Relaxed structures from a DFT study of the aqueous oxidation of the Si-Si bond of Si(GeH3)2(OH)-SiH3 (a cluster model of SiGe) by HO2⁻; 3 further explicit waters, multistep oxidation

They can include metastable forms and fragments. Learned potentials proposed many of the starting structures.

The reactants' complex (2 Ge, 17 H, 6 O and 2 Si atoms, charge -1, singlet), relaxed in B3LYP-D4 in a continuum of water:
27
pbc="F F F"
O 0.31 0.22 -0.999
Si 0.06 -0.994 0.047
Ge -1.104 -0.269 2.028
Ge 2.104 -2.016 0.797
Si -1.249 -2.719 -0.89
O 2.233 1.894 -0.609
O 2.242 1.994 0.833
O -0.056 3.378 1.238
O -0.088 -0.272 -3.583
O -1.357 2.263 -0.872
H 1.431 2.542 1.021
H -1.422 -1.459 2.966
H -2.456 0.411 1.697
H -0.29 0.75 2.862
H 2.978 -1.063 1.647
H 2.98 -2.488 -0.389
H 1.822 -3.263 1.67
H -2.535 -2.196 -1.434
H -1.582 -3.744 0.14
H -0.55 -3.42 -2.004
H 1.502 1.203 -0.779
H -0.6 3.005 0.494
H -0.435 2.982 2.039
H 0.061 -0.083 -2.612
H -1.01 -0.024 -3.74
H -0.764 1.454 -0.947
H -2.226 1.916 -0.621

The products' complex (2 Ge, 17 H, 6 O and 2 Si atoms, charge -1, singlet), relaxed in B3LYP-D4 in a continuum of water:
27
pbc="F F F"
O -0.255 -0.304 -0.847
Si 0.056 1.032 -0.016
Ge 1.17 2.678 -1.361
Ge -1.962 1.923 0.946
Si 1.35 -0.302 2.499
O 1.092 0.751 1.262
O -0.53 -0.058 -3.502
O -0.06 -3.706 0.784
O -2.123 -1.88 0.192
O 1.575 -2.226 -0.967
H -0.435 -0.142 -2.512
H 0.34 3.045 -2.614
H 2.542 2.17 -1.869
H 1.435 3.999 -0.599
H -2.664 0.889 1.863
H -2.996 2.326 -0.134
H -1.714 3.184 1.811
H 1.925 0.45 3.639
H 2.304 -1.358 2.082
H 0.075 -0.935 2.919
H -0.258 0.852 -3.69
H -0.85 -3.131 0.676
H 0.607 -3.268 0.209
H -2.491 -1.386 0.94
H -1.446 -1.258 -0.213
H 2.385 -1.884 -0.561
H 0.927 -1.46 -0.937

An intermediate (2 Ge, 17 H, 6 O and 2 Si atoms, charge -1, singlet), relaxed in B3LYP-D4 in a continuum of water:
27
pbc="F F F"
O 0.777 -0.639 1.262
Si 0.953 -0.225 -0.367
Ge 2.537 -2.267 -0.496
Ge 2.756 1.239 -1.003
Si -0.308 -1.185 -2.118
O -0.298 1.113 -0.32
O 0.013 2.213 0.598
O -3.603 0.34 2.006
O -2.988 1.225 -0.481
O -1.056 0.898 2.72
H 0.125 -0.127 1.787
H 3.793 -2.155 0.441
H 3.203 -2.656 -1.863
H 1.929 -3.64 -0.035
H 2.373 2.685 -1.423
H 3.808 1.393 0.128
H 3.54 0.641 -2.202
H 0.608 -1.392 -3.277
H -0.786 -2.538 -1.709
H -1.504 -0.461 -2.644
H -0.395 1.893 1.442
H -3.763 -0.615 1.983
H -3.463 0.603 1.058
H -3.272 0.69 -1.237
H -1.997 1.149 -0.47
H -0.969 1.14 3.654
H -2.013 0.677 2.566
